Relaxed crystal structures

PdPt2Zn (Cmmm), relaxed in r2SCAN:
{"group": "Cmmm", "cell": {"a": 5.558, "b": 7.499, "c": 2.813}, "sites": [["Pd", "2a", 0, 0, 0], ["Pt", "4f", 0.25, 0.25, 0.5], ["Zn", "2b", 0.5, 0, 0]]}

HfPt2B (P6222), relaxed in r2SCAN:
{"group": "P6_222", "cell": {"a": 5.034, "c": 8.28}, "sites": [["Hf", "3c", 0.5, 0, 0], ["Pt", "6i", 0.157, 0.314, 0], ["B", "3d", 0.5, 0, 0.5]]}

HfIrPt2 (P4/mmm), relaxed in r2SCAN:
{"group": "P4/mmm", "cell": {"a": 3.951, "c": 4.04}, "sites": [["Hf", "1a", 0, 0, 0], ["Ir", "1c", 0.5, 0.5, 0], ["Pt", "2e", 0, 0.5, 0.5]]}

HfZrPt2 (Amm2), relaxed in r2SCAN:
{"group": "Amm2", "cell": {"a": 4.278, "b": 3.411, "c": 10.359}, "sites": [["Hf", "2a", 0, 0, 0.143], ["Pt", "2a", 0, 0, 0.4094], ["Zr", "2b", 0.5, 0, 0.8598], ["Pt", "2b", 0.5, 0, 0.5943]]}

HfNbPt2 (Amm2), relaxed in r2SCAN:
{"group": "Amm2", "cell": {"a": 4.353, "b": 3.239, "c": 10.163}, "sites": [["Hf", "2a", 0, 0, 0.142], ["Pt", "2a", 0, 0, 0.4114], ["Nb", "2b", 0.5, 0, 0.852], ["Pt", "2b", 0.5, 0, 0.5892]]}

HfIrPt2 (R-3m), relaxed in r2SCAN:
{"group": "R-3m", "cell": {"a": 5.637, "c": 20.682}, "sites": [["Hf", "3a", 0, 0, 0], ["Hf", "6c", 0, 0, 0.2226], ["Ir", "9e", 0.5, 0, 0], ["Pt", "18h", 0.496, 0.504, 0.2232]]}

HfIrPt2 (Cmcm), relaxed in r2SCAN:
{"group": "Cmcm", "cell": {"a": 5.659, "b": 9.707, "c": 9.202}, "sites": [["Hf", "4a", 0, 0, 0], ["Hf", "4c", 0, 0.3293, 0.25], ["Pt", "4b", 0, 0.5, 0], ["Ir", "8d", 0.25, 0.25, 0], ["Pt", "4c", 0, 0.8267, 0.25], ["Pt", "8g", 0.2566, 0.0847, 0.25]]}

YPt2Si (Pnma), relaxed in r2SCAN:
{"group": "Pnma", "cell": {"a": 7.311, "b": 6.926, "c": 5.511}, "sites": [["Y", "4c", 0.0267, 0.25, 0.1368], ["Pt", "8d", 0.1801, 0.0512, 0.5916], ["Si", "4c", 0.3783, 0.25, 0.8634]]}
